Relaxed crystal structures

YFe (Pnma), relaxed in PBEsol:
{"group": "Pnma", "cell": {"a": 7.729, "b": 3.772, "c": 5.433}, "sites": [["Y", "4c", 0.1773, 0.25, 0.1031], ["Fe", "4c", 0.0253, 0.25, 0.5754]]}

MnFe (Pnma), relaxed in PBEsol:
{"group": "Pnma", "cell": {"a": 4.236, "b": 3.879, "c": 4.888}, "sites": [["Mn", "4c", 0.0847, 0.25, 0.1239], ["Fe", "4c", 0.0834, 0.25, 0.6257]]}

CoZn (Pnma), relaxed in PBEsol:
{"group": "Pnma", "cell": {"a": 4.377, "b": 4.131, "c": 5.119}, "sites": [["Co", "4c", 0.0672, 0.25, 0.1244], ["Zn", "4c", 0.0847, 0.25, 0.6248]]}

CoNi (Pnma), relaxed in PBEsol:
{"group": "Pnma", "cell": {"a": 4.235, "b": 3.976, "c": 4.941}, "sites": [["Co", "4c", 0.0784, 0.25, 0.1251], ["Ni", "4c", 0.0801, 0.25, 0.6246]]}
